Relaxed point defects in GaSi3C3N (Pm)

Each is one defect in a periodic cell, named by the atoms that it adds and removes. Nearby atoms may have rearranged, and its site needn't be the most stable one. Unless it was free, the lattice is the bulk crystal's, which may come from another functional.

One interstitial He atom (C6Ga2HeN2Si6), relaxed in r2SCAN with the lattice free:
17
Lattice="5.0937 3.1189 -0.0095 -10.1875 0 0.019 -5.1273 -6.2378 5.4133" pbc="T T T"
Si -2.599 1.542 0.894
Si 2.489 1.542 0.907
N -5.863 1.542 1
N -0.775 1.542 0.973
Si -10.284 -1.577 2.663
C -8.381 -1.577 2.672
Si -5.219 -1.577 2.652
C -3.319 -1.577 2.657
C -5.848 -3.159 3.461
C -10.942 -3.113 3.471
Si -2.656 -3.108 3.547
Si -7.75 -3.164 3.557
He -11.892 -4.696 4.527
Ga -10.256 -3.126 5.371
C -8.25 -3.142 5.405
Ga -5.163 -3.146 5.361
C -3.156 -3.13 5.396

One interstitial Be atom (BeC24Ga8N8Si24), relaxed in r2SCAN with the lattice free:
65
Lattice="-5.0805 -6.1885 -5.3628 5.0806 -6.1885 5.3628 -5.14 6.1885 5.3744" pbc="T T T"
C -3.261 -7.718 -2.668
Si -5.178 -4.638 -2.684
C -3.252 -4.649 -2.695
C -5.874 -3.134 -1.92
Si -2.583 -6.182 -1.78
Si -2.493 -3.169 -1.844
Be -3.591 -1.529 -0.864
Ga -5.148 -2.969 -0.075
Ga -0.011 -9.25 0.024
C -3.098 -6.161 0.03
Ga -0.011 -6.186 0.024
Ga -5.114 -6.14 0.002
C -3.059 -3.052 0
C -3.059 -0.007 0
Si -2.547 -7.718 0.931
Si -2.563 -4.61 0.918
Si -7.706 -1.529 0.944
N -0.742 -10.83 1.005
N -0.743 -7.718 1.043
N -5.862 -4.601 1.021
N -0.742 -4.606 1.005
Si -2.472 -1.529 1.023
N -0.704 -1.529 1.034
N -5.929 -1.529 1.092
C -3.281 -7.718 2.674
C 1.849 -7.718 2.714
Si -5.182 -4.588 2.667
C -3.29 -4.594 2.668
Si -0.098 -4.61 2.678
C 1.828 -4.599 2.668
Si -5.216 -1.529 2.709
C -3.284 -1.529 2.701
Si -0.067 -1.529 2.72
Si -5.182 1.529 2.667
C -3.29 1.535 2.668
Si -0.089 -7.718 2.806
C -0.794 -6.113 3.443
Si 2.588 -6.079 3.519
C -5.842 -3.076 3.524
C -0.738 -3.071 3.5
C -5.842 0.017 3.524
C -0.738 0.012 3.5
C -5.799 3.101 3.474
Si -2.64 -6.155 3.556
Si -2.618 -3.077 3.597
Si 2.498 -3.065 3.583
Si -2.618 0.018 3.597
Si -2.64 3.096 3.556
Ga -0.068 -6.278 5.288
Ga -5.136 -6.159 5.357
C -3.137 -6.173 5.382
C -3.128 -3.075 5.417
Ga -0.033 -3.108 5.365
C 1.983 -3.086 5.393
C -3.128 0.016 5.417
Ga -5.136 3.1 5.357
C -3.137 3.114 5.382
Si -2.585 -4.639 6.287
Si 2.517 -4.637 6.28
Si -2.576 -1.529 6.305
Si -2.585 1.58 6.287
N -0.781 -4.647 6.384
N -0.763 -1.529 6.371
Si -0.091 -1.529 8.024
C -0.718 0.028 8.837

One interstitial O atom (C24Ga8N8OSi24), relaxed in r2SCAN with the lattice free:
65
Lattice="-5.1246 -6.1793 -5.3777 5.1247 -6.1793 5.3776 -5.1653 6.1794 5.3711" pbc="T T T"
C -3.267 -7.728 -2.693
Si -5.197 -4.617 -2.701
C -3.262 -4.612 -2.692
C -5.926 -3.116 -1.861
Si -2.601 -6.175 -1.805
Si -2.489 -3.138 -1.755
C -3.149 -6.153 -0.005
Ga -5.137 -6.147 -0.049
Ga -5.135 -3.083 -0.025
C -3.097 -3.098 0.027
Ga -10.27 0.008 0.008
C -8.264 0 0.042
C -3.098 0.001 0.027
Si -2.699 -7.728 0.86
N -0.954 -7.728 0.93
Si -2.571 -4.647 0.926
Si -7.713 -1.549 0.926
Si -2.563 -1.549 0.926
N -0.738 -10.795 1.011
N -0.738 -4.661 1.012
N -5.883 -4.632 1.013
N -5.881 -1.549 1.008
N -0.738 -1.549 1.011
O 1.02 -7.729 2.11
Si -0.495 -7.728 2.63
C -3.292 -7.728 2.682
C 2.292 -7.728 2.723
Si -0.072 -4.66 2.677
C 1.862 -4.665 2.686
Si -5.196 -4.618 2.677
C -3.293 -4.624 2.675
Si -5.213 -1.549 2.679
C -3.288 -1.549 2.676
Si -0.062 -1.549 2.677
Si -5.196 1.52 2.677
C -3.293 1.527 2.675
C -0.801 -6.161 3.516
C -5.872 -3.089 3.49
C -0.722 -3.101 3.469
C -5.872 -0.008 3.49
C -0.722 0.003 3.469
C -5.794 3.062 3.509
Si -2.675 -6.154 3.6
Si 2.635 -6.139 3.623
Si -2.611 -3.09 3.569
Si 2.523 -3.101 3.572
Si -2.611 -0.008 3.569
Si -2.676 3.057 3.6
Ga -0.012 -3.13 5.328
Ga -0.011 -6.194 5.352
Ga -5.157 -3.06 5.367
C -3.104 -3.082 5.39
C 1.976 -3.124 5.373
Ga -5.158 -0.039 5.368
C -3.104 -0.015 5.39
Ga -5.145 3.074 5.386
C -3.139 3.082 5.419
Si -2.584 -4.628 6.3
Si 2.553 -4.63 6.304
Si -2.445 -1.549 6.269
N -0.642 -1.549 6.331
Si -2.584 1.53 6.3
N -0.758 -4.645 6.39
Si -0.066 -1.549 8.05
C -0.669 0.02 8.886

One interstitial F atom (C24FGa8N8Si24), relaxed in r2SCAN with the lattice free:
65
Lattice="-5.0639 -6.2173 -5.3767 5.0639 -6.2173 5.3768 -5.1274 6.2173 5.3923" pbc="T T T"
Ga -5.05 -6.218 -5.36
C -3.227 -7.771 -2.657
C -3.241 -4.657 -2.667
Si -5.141 -4.662 -2.649
Si -2.586 -6.204 -1.765
C -5.783 -3.111 -1.829
Si -2.573 -3.111 -1.774
Ga -0.02 -9.382 0.034
Ga -0.02 -6.161 0.034
Ga -5.087 -3.091 0.047
C -3.071 -3.11 0.043
Ga 0.013 -3.108 0.017
Ga -5.087 -0.017 0.047
C -3.071 0.002 0.043
C -3.085 -6.217 0.064
C -8.165 -0.008 0.073
Si -2.516 -1.554 0.923
Si -2.554 -7.771 0.975
N -5.803 -4.663 1.048
Si -2.558 -4.658 0.961
Si -7.624 -1.554 0.98
N -0.703 -1.554 1.028
N -0.749 -10.911 1.07
N -0.773 -7.771 1.101
N -0.749 -4.631 1.07
N -5.815 -1.554 1.08
C -3.196 -1.554 2.644
C -3.27 -7.771 2.735
Si -0.087 -7.771 2.728
C 1.829 -7.771 2.714
Si -5.17 -4.681 2.72
C -3.259 -4.669 2.724
Si -0.077 -4.663 2.728
C 1.823 -4.668 2.71
Si -0.068 -1.554 2.71
Si -5.17 1.573 2.72
C -3.259 1.561 2.724
Si -5.135 -1.554 2.804
C -0.719 -6.214 3.548
C -5.87 -3.182 3.493
C -0.707 -3.105 3.529
C -0.707 -0.003 3.529
C -5.87 0.074 3.493
C -5.817 3.119 3.537
Si -2.6 -6.218 3.627
Si 2.491 -6.215 3.602
Si -2.587 -3.11 3.612
Si 2.478 -3.121 3.612
Si -2.587 0.002 3.612
Si -2.6 3.11 3.627
F -4.507 -1.554 4.515
Ga -0.033 -3.106 5.403
C 1.978 -3.108 5.441
Ga -0.033 -0.002 5.403
C -3.101 3.118 5.45
C -3.068 -3.163 5.461
C -3.068 0.055 5.461
Si 2.506 -4.668 6.338
Si -2.584 -1.554 6.342
Si -2.554 -4.686 6.353
N -0.74 -4.662 6.424
N -0.761 -1.554 6.434
Si -2.554 1.578 6.353
Si -0.107 -1.554 8.106
C -0.753 -0.009 8.913

One interstitial H atom (C24Ga8HN8Si24, net moment 1 μB), relaxed in r2SCAN with the lattice free:
65
Lattice="-5.0555 -6.1908 -5.3673 5.0555 -6.1907 5.3673 -5.1052 -6.1908 5.3699" pbc="T T T"
Ga -5.051 -6.189 -5.362
Si -5.118 -7.737 -2.666
C -3.221 -7.737 -2.666
C -3.215 -4.645 -2.672
C -5.765 -9.283 -1.861
Si -2.561 -9.284 -1.775
Si -2.561 -6.191 -1.775
C -8.148 -12.381 0.043
C -3.049 -12.371 0.042
Ga -5.072 -9.288 0.007
C -3.063 -9.284 0.042
Ga 0.007 -9.281 0.011
Ga -5.072 -6.187 0.007
C -3.063 -6.191 0.042
Ga 0.007 -6.193 0.011
Ga 0.004 -3.095 0.005
Si -7.618 -10.834 0.941
Si -2.532 -10.827 0.945
Si -2.533 -7.737 0.943
Si -2.532 -4.648 0.945
N -5.805 -10.832 1.033
N -0.718 -10.833 1.03
N -5.799 -7.737 1.027
N -0.72 -7.737 1.036
N -0.718 -4.641 1.03
N -0.719 -1.547 1.032
Si -5.148 -13.928 2.706
C -3.243 -13.928 2.696
Si -5.144 -10.837 2.699
C -3.245 -10.836 2.696
Si -0.062 -10.841 2.696
Si -5.143 -7.737 2.695
C -3.244 -7.737 2.697
Si -0.062 -7.737 2.719
C 1.852 -7.737 2.687
C -3.245 -4.639 2.696
Si -0.062 -4.633 2.696
C 1.84 -4.639 2.695
C -5.79 -15.476 3.513
C -5.79 -12.38 3.513
C -0.71 -12.383 3.506
C -5.784 -9.286 3.503
C -0.731 -9.306 3.488
C -0.731 -6.168 3.487
Si -2.587 -15.476 3.59
Si -2.587 -12.38 3.59
Si -2.598 -9.287 3.591
Si 2.504 -9.291 3.586
Si -2.598 -6.187 3.591
Si 2.504 -6.184 3.586
H 0.654 -7.734 4.442
C -3.088 -15.477 5.407
C -3.088 -12.379 5.407
C -3.093 -9.284 5.41
Ga -0.022 -9.278 5.372
C 2.006 -9.294 5.41
Ga -0.023 -6.196 5.372
Si -2.555 -13.928 6.299
Si -2.563 -10.831 6.308
Si -2.569 -7.737 6.316
Si 2.526 -7.737 6.311
N -0.749 -10.833 6.4
N -0.767 -7.737 6.421
Si -0.088 -10.829 8.066
C -0.729 -12.379 8.871

One interstitial Cl atom (C24ClGa8N8Si24), relaxed in r2SCAN with the lattice free:
65
Lattice="-5.1449 6.1947 -5.3859 -5.1955 -6.2103 5.3708 -5.1766 6.2188 5.3985" pbc="T T T"
Si -5.203 4.681 -2.711
Si -7.65 3.092 -1.877
C -5.782 3.101 -1.928
Si -2.726 3.109 -1.917
C -5.868 6.208 -1.87
Si -7.762 6.194 -1.758
Si -7.752 9.319 -1.759
Ga -10.333 0.022 0.01
C -8.282 0.022 0.036
C -3.152 -0.028 0.039
C -7.716 3.082 0.016
Ga -5.165 3.11 0.01
C -3.115 3.111 0.046
Ga -10.324 6.176 0.031
Ga -10.314 9.315 0.023
C -8.251 6.205 0.057
C -8.272 9.325 0.059
Cl -9.346 3.445 0.406
Si -7.722 7.764 0.942
Si -7.577 1.465 0.986
Si -2.702 1.464 1.02
Si -7.518 4.768 1.014
N -11.074 7.759 1.027
N -11.07 10.875 1.031
N -11.236 1.455 1.071
N -5.793 1.489 1.083
N -11.263 4.745 1.102
N -5.75 4.743 1.091
Si -5.253 -1.556 2.7
C -3.3 -1.558 2.723
C -8.497 -1.509 2.663
Si -10.414 1.557 2.681
C -8.45 1.569 2.68
Si -10.417 4.676 2.707
C -8.422 4.691 2.72
Si -10.381 7.744 2.683
C -8.481 7.738 2.686
Si -5.211 1.543 2.768
C -3.317 1.557 2.773
Si -5.195 4.688 2.781
C -6.031 -3.112 3.372
C -5.89 -0.015 3.543
C -11.049 3.109 3.507
C -5.886 3.115 3.529
C -11.059 6.227 3.532
Si -7.79 0.013 3.597
Si -7.783 3.124 3.606
Si -12.953 6.228 3.619
Si -7.772 6.228 3.626
C -5.876 6.245 3.555
Ga -6.23 -3.169 5.3
Ga -10.323 0.063 5.352
C -8.334 0.051 5.408
Ga -10.335 3.116 5.386
C -8.302 3.12 5.426
Ga -10.323 6.179 5.383
Si -7.76 1.579 6.323
Si -12.922 4.677 6.318
Si -7.758 4.655 6.338
Si -7.889 -1.455 6.386
N -11.088 1.563 6.402
N -11.091 4.668 6.417
Si -10.43 1.57 8.08
C -8.479 1.582 8.1
C -8.506 -1.525 8.15
